Relaxed structures: amorphous Ti32Nb26Ta11Te31 oxide

A learned potential made each cell by melting and quenching, and DFT then relaxed it at 0 K.

A cell of the glass, with its volume free (Nb8O70Ta4Te10Ti10), relaxed in r2SCAN+rVV10:
102
Lattice="11.1514 0 0 0 11.1514 0 0 0 11.1514" pbc="T T T"
Te 4.5 0.858 0.032
O 1.504 4.19 0.011
Ti 8.557 5.729 0.156
Ti 7.301 10.035 0.174
Ta 2.712 5.619 0.43
O 8.991 9.508 0.412
O 3.521 10.277 0.501
O 3.432 7.492 0.643
Nb 8.105 2.354 0.778
O 6.646 5.777 0.898
Te 10.614 8.776 1.09
O 4.34 4.757 1.185
O 0.139 10.558 1.215
O 3.619 1.861 1.364
O 6.451 3.249 1.503
O 8.976 6.523 1.785
Te 3.671 8.93 1.81
O 6.566 10.044 1.785
O 9.13 3.286 2.081
O 1.833 5.972 2.133
O 8.101 0.952 2.178
O 1.882 9.089 2.334
Ta 5.888 4.92 2.517
O 11.108 1.326 2.814
O 2.194 3.426 3.022
O 8.626 8.891 3.111
Ta 0.968 10.875 3.084
Nb 3.731 2.236 3.309
Te 0.864 4.767 3.305
O 5.173 6.604 3.281
Ti 7.765 10.472 3.254
O 2.803 0.263 3.356
Nb 9.449 2.103 3.606
Nb 8.521 6.988 3.595
O 5.293 1.168 3.722
O 4.94 3.77 3.727
O 7.429 5.164 3.664
O 11.144 9.533 3.976
O 9.23 0.234 4.373
O 9.987 6.661 4.439
O 7.638 2.38 4.617
O 10.309 3.243 4.663
O 6.741 10.305 4.755
O 1.55 5.399 4.885
O 7.095 7.728 4.941
O 0.957 0.304 5.071
O 3.083 2.01 5.075
Te 5.291 7.17 5.154
O 2.839 9.398 5.204
Ti 2.8 0.132 5.442
Ti 6.088 1.123 5.39
Ti 6.784 3.959 5.375
Te 1.45 8.115 5.567
Ti 10.433 10.486 5.621
O 5.852 5.539 5.781
O 9.104 9.246 5.946
O 5.754 2.733 6.204
O 4.54 0.333 6.33
Te 2.49 3.787 6.609
O 8.086 4.382 6.579
O 0.396 9.23 6.616
Ta 7.408 9.48 6.623
O 7.221 0.332 6.759
O 0.962 2.597 6.884
O 10.375 0.467 7.123
O 5.833 8.463 7.114
Te 9.289 3.073 7.217
O 2.298 7.572 7.172
O 3.916 5.347 7.254
O 2.274 0.262 7.38
O 8.017 7.701 7.732
O 3.537 2.722 7.844
Ti 0.684 1.11 7.954
Ti 3.898 1.004 8.066
O 1.671 4.81 8.059
O 8.061 2.279 8.431
O 9.958 4.189 8.528
Nb 3.123 6.419 8.46
O 10.807 6.491 8.488
O 7.86 10.049 8.54
Ti 7.274 0.634 8.702
O 5.484 0.447 8.861
Nb 6.441 7.553 8.944
Te 9.863 8.003 8.882
O 4.503 7.566 8.962
O 6.399 5.724 9.334
O 0.605 2.635 9.404
O 0.347 0.191 9.62
Nb 0.36 4.774 9.589
O 3.149 1.009 9.899
O 3.975 5.202 10.014
O 1.752 6.355 10.009
O 8.543 7.154 10.102
O 5.302 2.746 10.294
O 6.376 8.732 10.425
O 11.115 8.303 10.52
O 7.443 0.687 10.704
Nb 5.675 4.464 10.71
O 7.864 3.989 10.755
O 10.284 5.274 10.941
Te 0.511 1.482 10.97
O 9.823 1.872 11.106

A cell of the glass, with its volume free (Nb9O70Ta3Te10Ti10), relaxed in r2SCAN+rVV10:
102
Lattice="11.1879 0 0 0 11.1879 0 0 0 11.1879" pbc="T T T"
Ti 0.423 2.893 0.158
O 4.154 3.564 0.262
O 3.945 9.46 0.299
Nb 3.335 7.575 0.55
Ti 5.85 3.263 0.742
O 10.863 6.583 0.683
O 5.256 7.063 0.657
Te 2.309 0.066 1.038
O 1.628 1.828 1.131
O 7.87 2.489 1.236
O 2.8 5.88 1.22
O 7.254 8.315 1.214
Te 9.811 7.904 1.535
O 6.457 4.809 1.655
O 2.021 8.411 1.652
O 5.593 1.798 1.811
O 11.082 3.773 1.834
Nb 6.648 6.642 2.072
O 8.634 6.553 2.277
O 10.938 10.864 2.326
O 3.44 0.341 2.513
Te 9.382 3.957 2.61
Te 7.267 1.312 2.665
Te 2.309 4.564 2.672
O 10.863 7.781 3.157
O 9.326 2.135 3.296
O 4.064 4.844 3.355
Ti 1.989 8.01 3.447
O 1.407 6.035 3.476
O 6.079 7.046 3.733
O 3.616 7.507 3.722
Te 10.716 0.406 3.965
O 6.707 2.465 4.031
O 10.043 4.944 4.121
O 2.076 9.958 4.113
O 5.243 10.427 4.218
O 8.937 10.912 4.385
Te 3.509 0.03 4.471
O 1.835 3.601 4.492
Ti 4.668 5.994 4.642
Nb 10.866 6.546 4.8
O 11.016 9.935 5.138
O 6.02 4.915 5.305
O 1.231 7.821 5.252
O 7.419 9.077 5.329
Ti 6.62 3.266 5.726
O 9.65 7.692 5.669
O 3.253 5.417 5.824
Nb 5.556 9.178 5.759
O 8.478 3.024 5.94
Nb 9.197 9.587 5.885
O 3.58 9.834 5.978
Ti 1.559 9.453 6.143
O 0.388 5.566 6.204
O 4.831 7.423 6.155
Ta 1.632 4.06 6.275
O 1.637 0.173 6.59
O 5.406 2.202 6.55
O 0.003 2.991 6.693
O 9.763 0.325 6.843
O 2.55 2.607 7.087
Ta 9.564 2.19 7.17
O 5.954 10.042 7.283
Nb 3.341 6.584 7.431
O 2.369 8.248 7.557
O 0.183 9.358 7.587
O 7.401 1.213 7.849
O 6.793 3.942 7.753
O 8.698 9.559 7.769
O 2.222 5.096 8.022
Nb 2.016 1.123 8.132
Te 7.203 5.757 8.084
O 3.971 0.925 8.393
Nb 5.685 2.09 8.467
O 9.05 5.577 8.492
O 4.608 6.328 8.6
Ti 7.267 10.693 8.685
O 0.129 0.947 8.773
O 4.409 3.505 8.821
Nb 10.267 10.562 8.835
O 9.206 2.854 8.858
O 0.14 6.99 9.047
Ti 1.132 8.472 9.09
O 2.205 10.493 9.224
O 6.671 9.104 9.623
O 5.94 0.451 9.664
Te 4.144 10.44 9.737
O 1.935 2.636 9.771
O 8.749 11.121 9.772
Te 3.061 4.197 9.903
O 6.759 6.006 9.882
Ta 10.177 5.895 10.113
O 2.559 7.599 10.058
O 11.108 9.498 10.123
O 6.638 2.868 10.22
O 0.302 4.519 10.369
Ti 8.574 2.861 10.581
O 8.875 7.397 10.592
Ti 7.031 7.75 10.652
O 3.648 0.686 10.965
O 8.935 4.517 11.027
O 10.178 1.962 11.137

A cell of the glass, with its volume free (Nb8O70Ta4Te10Ti10), relaxed in r2SCAN+rVV10:
102
Lattice="11.3771 0 0 0 11.3771 0 0 0 11.3771" pbc="T T T"
O 0.244 0.212 0.148
Te 0.266 8.619 0.113
O 5.51 3.279 0.584
O 4.156 7.04 0.811
O 4.385 0.625 0.987
Ta 3.878 2.418 1.001
O 1.86 8.947 1.009
O 6.691 10.207 1.087
Te 3.432 10.271 1.114
O 7.198 7.601 1.269
O 1.846 2.154 1.417
O 3.123 4.368 1.621
Nb 8.294 0.116 1.703
O 9.845 4.162 1.742
O 9.806 1.134 1.8
O 6.986 5.015 1.76
Te 8.433 6.224 1.848
O 9.245 9.886 1.786
Ti 0.452 0.921 1.882
O 11.093 7.819 2.277
O 2.233 11.146 2.392
Te 4.027 5.884 2.47
O 2.398 6.804 2.675
O 3.8 2.312 3.004
O 11.336 10.894 3.13
O 0.244 2.362 3.191
Ti 2.309 3.236 3.233
Ti 10.399 9.241 3.18
O 0.829 4.83 3.288
O 7.627 0.33 3.494
Te 10.529 3.909 3.478
O 7.751 6.424 3.747
Ta 0.893 6.866 3.877
O 3.449 4.678 4.122
Ti 1.656 10.341 4.13
O 0.623 8.817 4.325
O 10.509 6.286 4.422
O 9.29 8.709 4.497
O 3.188 9.461 4.492
O 4.528 6.952 4.648
O 8.293 2.553 4.911
O 1.859 2.768 5.048
Nb 8.715 7.002 5.215
Ta 7.948 0.666 5.346
O 1.977 6.912 5.383
O 1.187 11.265 5.626
Nb 4.325 5.379 5.767
O 8.557 5.054 5.914
O 9.697 0.474 6.04
Nb 3.589 8.238 5.983
O 7.464 10.302 5.992
O 5.878 4.4 6.085
Ti 7.518 3.533 6.226
O 7.298 7.658 6.191
O 6.623 1.528 6.502
O 11.269 4.429 6.472
O 5.13 9.257 6.577
Nb 1.383 3.335 6.712
O 3.067 4.365 6.776
Nb 11.299 11.33 7.031
O 4.166 6.731 7.115
O 9.831 6.806 7.119
O 2.419 9.003 7.246
O 10.822 9.504 7.163
O 0.406 1.895 7.362
Te 6.824 9.222 7.415
Ti 9.786 4.918 7.452
O 3.822 2.044 7.826
O 8.536 3.462 7.752
Ti 5.428 0.884 8.026
Nb 10.949 7.975 8.324
O 4.197 10.904 8.44
O 6.742 10.971 8.383
O 0.849 6.529 8.473
O 1.376 11.217 8.473
O 1.801 3.751 8.768
O 10.378 0.274 8.922
Te 3.747 3.542 8.981
Ta 2.749 9.885 8.989
O 10.326 4.879 9.243
O 6.113 1.957 9.31
Te 8.12 1.666 9.642
O 9.771 8.017 9.62
O 3.451 8.248 9.645
O 0.858 8.979 9.644
Te 0.33 1.226 9.884
Nb 1.183 5.423 9.985
O 3.025 5.569 10.177
O 5.783 5.588 10.278
O 10.079 2.287 10.435
O 5.85 8.396 10.373
O 3.284 2.539 10.52
O 7.987 3.37 10.52
Ti 4.461 6.968 10.476
O 2.799 10.753 10.79
Ti 9.899 4.152 10.959
O 0.353 4.183 11.182
O 0.645 6.786 11.235
O 7.861 0.745 11.264
Ti 6.728 4.524 11.337
O 8.605 5.561 11.284
Te 7.364 8.932 11.287

A cell of the glass, with its volume free (Nb8O68Ta4Te9Ti10), relaxed in r2SCAN+rVV10:
99
Lattice="11.0775 0 0 0 11.0775 0 0 0 11.0775" pbc="T T T"
O 6.574 0.833 0.326
O 2.716 3.176 0.272
Nb 9.526 5.67 0.57
O 3.716 8.042 0.619
O 9.842 0.521 0.742
O 10.933 4.011 0.926
O 1.08 9.92 1.102
O 2.789 0.623 1.238
Te 3.773 4.226 1.433
O 8.201 6.741 1.354
Nb 3.098 9.682 1.537
Nb 0.575 0.512 1.702
Ti 8.345 8.637 1.767
Te 7.655 1.061 1.859
O 2.277 5.129 2.009
O 10.745 6.063 2.059
O 7.572 10.317 2.267
O 9.981 8.51 2.385
O 1.178 2.312 2.458
O 2.14 8.141 2.546
O 4.565 9.812 2.646
Ti 0.593 4.394 2.744
O 3.911 2.915 2.751
O 6.275 1.486 3.052
O 10.487 0.11 3.245
Nb 0.51 7.661 3.175
O 7.194 8.157 3.388
O 1.89 11.066 3.377
O 6.04 5.779 3.602
O 10.271 3.666 3.671
Nb 2.571 1.795 3.819
O 0.74 5.98 4.11
Te 7.849 6.45 4.063
Ti 5.65 9.283 4.115
O 1.843 3.728 4.31
O 0.512 8.938 4.518
O 4.187 1.419 4.742
Ti 5.974 2.434 4.669
O 7.718 3.253 4.653
Ti 0.301 10.788 4.752
O 5.026 7.832 5.04
O 3.225 5.891 5.087
O 5.075 3.917 5.234
O 3.837 10.076 5.163
O 9.798 1.294 5.344
Nb 9.443 3.348 5.344
Nb 5.1 5.758 5.305
O 8.998 7.611 5.339
O 6.322 10.357 5.309
O 1.466 1.201 5.416
Te 1.607 5.004 5.753
O 7.098 6.184 5.845
O 9.502 5.11 5.91
O 6.243 1.64 6.235
Te 3.304 8.631 6.261
O 0.314 3.32 6.427
O 10.504 10.241 6.485
Nb 4.929 0.235 6.558
O 2.769 3.746 6.806
O 1.81 9.686 6.852
Ta 8.911 6.673 6.993
Te 9.34 0.627 7.054
O 3.397 1.11 7.191
Ta 1.688 2.166 7.2
O 8.86 2.721 7.264
O 4.988 5.918 7.302
O 4.555 9.418 7.471
O 10.722 6.86 7.551
O 11.06 1.128 7.924
O 2.443 6.402 8.032
O 8.361 5.219 8.221
O 5.924 0.268 8.31
O 8.144 7.979 8.268
Ti 0.719 10.018 8.294
Te 3.832 5.192 8.594
O 1.964 2.531 9.049
Ta 8.403 3.544 9.048
Ti 0.723 6.765 9.001
O 6.539 3.184 9.13
O 10.051 10.377 9.237
O 1.899 10.972 9.191
O 1.09 8.458 9.299
Te 7.639 9.377 9.419
O 8.402 1.475 9.585
O 10.359 3.075 9.557
Ti 6.134 1.46 9.663
O 1.383 5.191 9.922
Te 4.134 8.377 9.885
O 4.394 1.724 9.992
O 4.453 6.318 9.979
Ti 10.111 0.948 10.063
O 6.036 8.551 10.139
O 10.277 6.548 10.257
Ti 2.841 0.93 10.442
Ta 0.922 3.483 10.471
O 3.799 10.247 10.766
O 8.468 4.292 10.884
O 0.807 1.445 10.953
O 8.487 8.941 11.013

A cell of the glass, with its volume free (Nb8O67Ta2Te10Ti11), relaxed in r2SCAN+rVV10:
98
Lattice="11.1283 0 0 0 11.1283 0 0 0 11.1283" pbc="T T T"
O 9.393 3.588 0.071
O 7.941 1.726 0.178
Te 7.423 3.559 0.246
O 3.326 6.463 0.404
Te 4.969 7.315 0.364
O 9.906 6.253 0.534
O 0.083 0.977 0.688
Ti 2.642 4.606 0.748
O 3.948 1.377 0.819
O 2.335 10.25 0.948
O 1.69 3.076 1.147
O 5.893 3.041 1.46
O 4.468 8.704 1.492
Te 11.11 7.119 1.657
O 5.682 6.041 1.839
O 7.847 4.313 1.967
O 10.195 8.742 1.952
Ti 0.708 2.125 2.325
Ti 4.838 1.354 2.383
O 3.535 4.583 2.369
O 6.46 0.397 2.513
O 10.352 3.087 2.577
Ti 3.218 9.519 2.662
Nb 5.774 4.508 2.846
O 1.515 8.966 3.131
O 9.192 10.861 3.121
O 3.684 0.074 3.173
O 0.642 0.427 3.31
O 10.278 6.515 3.325
Nb 10.872 9.945 3.383
O 4.686 2.776 3.541
Ti 8.906 3.754 3.505
O 1.441 5.294 3.603
O 1.868 2.667 3.743
Nb 7.597 0.35 3.978
O 8.215 2.218 4.03
Nb 3.031 4.036 4.249
O 7.237 4.789 4.167
O 4.269 8.754 4.16
O 4.768 5.109 4.466
O 10.046 4.408 4.906
Te 0.148 5.826 4.852
O 6.105 0.829 5.116
O 10.448 9.42 5.131
O 7.661 9.786 5.062
O 6.098 7.149 5.545
Te 2.422 0.532 5.583
Te 4.365 7.787 5.744
Ti 6.38 5.227 5.846
O 2.21 9.768 5.783
O 3.657 2.922 5.869
O 2.35 4.988 5.902
O 9.036 0.593 6.058
O 6.316 3.332 6.155
Nb 8.909 9.614 6.422
Nb 5.394 1.8 6.572
O 3.918 0.425 6.697
O 7.855 5.412 6.904
Te 8.831 2.237 6.991
O 8.678 7.815 6.988
O 1.257 0.549 7.111
O 10.656 2.576 7.094
O 4.99 5.3 7.168
O 5.098 8.968 7.18
Nb 3.4 4.315 7.403
Ti 1.298 9.571 7.449
O 1.712 7.769 7.54
O 6.542 0.99 7.798
O 10.638 9.482 7.768
O 1.957 3.241 8.131
O 8.332 10.281 8.136
O 4.465 2.751 8.296
Ti 0.747 2.01 8.393
Te 7.877 6.667 8.382
O 2.894 5.66 8.7
O 0.076 5.97 8.781
Te 4.607 9.816 8.842
O 8.677 1.812 8.88
O 2.032 9.926 9.066
O 8.838 5.32 9.302
Te 1.645 6.905 9.285
O 10.927 0.524 9.385
Ti 7.239 0.504 9.549
Nb 9.669 9.615 9.529
O 8.884 7.976 9.643
O 6.314 9.937 9.647
O 4.15 8.232 9.724
O 2.32 1.232 9.819
O 11.036 3.024 9.755
O 5.734 1.397 10.121
Ta 3.992 2.129 10.158
Ti 10.496 4.933 10.261
Ti 9.856 1.719 10.602
O 0.087 9.323 10.637
O 8.782 10.89 10.582
O 3.861 3.904 10.692
Ta 1.288 10.862 10.718
O 1.097 5.288 10.997

A cell of the glass, with its volume free (Nb8O70Ta4Te10Ti10), relaxed in r2SCAN+rVV10:
102
Lattice="11.1428 0 0 0 11.1428 0 0 0 11.1428" pbc="T T T"
O 10.12 0.738 0.081
Te 10.261 4.972 0.356
O 5.341 7.526 0.363
O 9.61 3.194 0.465
O 0.517 7.079 0.631
Nb 6.715 11.132 0.824
O 5.192 2.68 0.946
O 7.238 9.353 0.861
O 1.185 10.322 0.972
Ta 3.737 7.933 1.217
O 10.085 8.964 1.17
O 2.953 1.01 1.408
O 3.114 6.127 1.584
O 0.513 4.731 1.65
Ti 10.055 1.272 1.901
O 8.354 0.002 1.961
O 0.538 2.087 2.076
O 3.239 3.72 2.126
O 3.942 9.679 2.083
Ti 1.213 6.494 2.216
O 5.67 0.526 2.277
Nb 8.714 9.251 2.256
O 7.852 7.418 2.388
Nb 4.063 1.94 2.523
O 2.107 8.151 2.65
Te 7.631 3.597 2.84
O 8.976 2.229 2.995
Ti 1.248 3.408 3.05
O 8.986 4.92 3.009
O 6.176 5.316 2.972
Nb 4.177 5.12 3.129
O 4.736 7.204 3.066
O 10.556 11.071 3.105
Te 2.391 9.995 3.213
O 10.988 6.978 3.331
O 6.524 9.255 3.579
O 1.983 5.294 3.7
Te 6.572 7.195 3.747
O 5.24 3.1 3.76
O 3.821 0.468 3.905
O 2.511 2.424 3.975
O 9.271 9.031 4.202
O 11 3.679 4.27
Ta 5.372 10.533 4.403
O 7.707 3.667 4.745
O 3.544 9.326 4.666
O 6.414 0.862 4.897
Nb 9.609 4.743 4.938
O 0.596 9.288 4.933
Ti 10.706 10.853 4.86
O 4.038 5.187 4.952
Ta 10.503 7.74 4.981
O 8.94 6.536 5.158
O 0.906 0.784 5.336
Ti 5.804 2.583 5.545
Nb 2.116 5.506 5.728
O 0.155 5.879 5.689
O 2.493 7.297 5.788
Ti 2.35 1.906 5.932
O 9.386 0.175 6.162
O 4.228 2.096 6.167
O 1.752 3.556 6.181
O 5.327 9.876 6.153
O 5.9 4.209 6.641
Ta 3.634 8.764 6.646
O 9.181 4.245 6.771
O 4.891 7.289 6.759
O 10.43 8.24 6.914
O 7.193 2.092 7.015
O 2.964 10.863 6.951
Te 7.861 0.057 7.23
O 3.137 5.296 7.406
Ti 4.883 5.646 7.506
Nb 7.588 3.913 7.7
O 1.996 8.764 7.709
O 1.661 1.545 7.841
Te 1.213 10.542 7.772
O 8.167 9.216 8.054
O 6.996 5.653 8.284
Te 9.394 7.863 8.411
O 4.429 9.269 8.527
O 8.597 0.596 8.844
O 10.482 2.448 8.819
Te 4.745 11.091 8.752
Te 1.069 3.154 8.91
O 5.383 3.12 9.231
O 4.746 6.18 9.328
O 8.039 3.398 9.441
O 10.58 8.641 9.613
O 1.198 10.502 9.689
O 3.439 0.527 9.957
O 0.136 4.788 9.955
Ti 9.273 1.824 10.097
Te 6.359 6.731 10.085
O 5.814 10.781 10.304
O 1.401 2.274 10.546
Nb 6.304 3.238 10.718
Ti 1.943 0.574 11.018
O 2.539 8.385 11.031
O 7.483 1.623 11.137
O 6.641 5.135 11.101
Ti 0.636 8.869 11.11
